MnRu2Al5 (I4/mmm)

MnRu2Al5 was derived from Fe3Al5 (P4/mmm; itself a constructed crystal) by replacing Fe by Mn, then replacing 66.7% of the Mn by Ru in an ordered pattern.

Method
Structure relaxed by PBEsol in the program VASP. Also run on that structure: r2SCAN (VASP). Relaxed separately: the machine-learned potential PET-OMat-S.

Computing times, on virtual CPUs of a shared Intel Xeon server
Method | k-points | One run
PBEsol (VASP) | 7×7×7 | not given
r2SCAN (VASP) | 7×7×7 | not given
SCAN+rVV10 (VASP) | 7×7×7 | not given
PET-OMat-S | n/a | under 1 s on 1 CPU
PBEsol+DMFT (w2dynamics) | 8×8×8 | 12 min on 16 CPUs
One run is the wall time to compute the 16-atom cell from scratch, at fixed geometry with those k-points, plus any analysis of its bands, orbitals and charges, which differs between methods. DMFT's k-points and times are for primitive cells, which can have fewer atoms, and one run covers its bands and all the iterations of its loop.

The formation energy's elemental references include antiferromagnetic fcc Mn. Bulk MnRu2Al5 was computed with parallel spins. At its relaxed geometry under PBEsol, one antiparallel start ends about 45 meV per magnetic atom higher, and no other order was tried.

Properties
Method | Formation energy (eV/atom) | Spin moment per atom (μB) | Volume per atom (Å³) | Bulk modulus (GPa)
PBEsol | −0.504 | 0.20 | 13.40 | n/a
PET-OMat-S | −0.519 | n/a | 13.81 | 153
r2SCAN | n/a | 0.24 | n/a | n/a

It has no band gap in PBEsol. Dynamical mean-field theory (PBEsol+DMFT in w2dynamics; U = 6 eV and J = 0.76 eV on Mn d; U = 4.7 eV and J = 0.62 eV on Ru d) describes the paramagnet at 600 K. Such results depend on U and J. The paramagnet is a metal whose quasiparticles are damped, so its mass enhancement is rough. It has a mass enhancement of 2.7 and unscreened d moments of up to 1.7 μB.

Stability
At 0 K, PET-OMat-S finds no imaginary vibration in a supercell of 64 atoms. Its PBEsol energy of mixing from Mn3Al5 and Ru3Al5 in the P4/mmm structure is +21 meV/atom.

Structure
The crystal is tetragonal (I4/mmm). Its primitive cell in extended XYZ format, in Å:
16
Lattice="-3.0748 3.0748 0 -3.0748 -3.0748 0 3.0748 0 11.3357" pbc="T T T"
Al 0 0 5.668
Al -3.075 0 5.668
Al 0 0 2.947
Al -3.075 0 2.947
Al 0 0 8.389
Al -3.075 0 8.389
Al -1.537 -1.537 1.354
Al -1.537 1.537 1.348
Al -1.537 -1.537 9.988
Al -1.537 1.537 9.982
Ru 0 0 0
Ru -3.075 0 0
Ru -1.537 1.537 4.21
Ru -1.537 -1.537 7.126
Mn -1.537 -1.537 4.237
Mn -1.537 1.537 7.099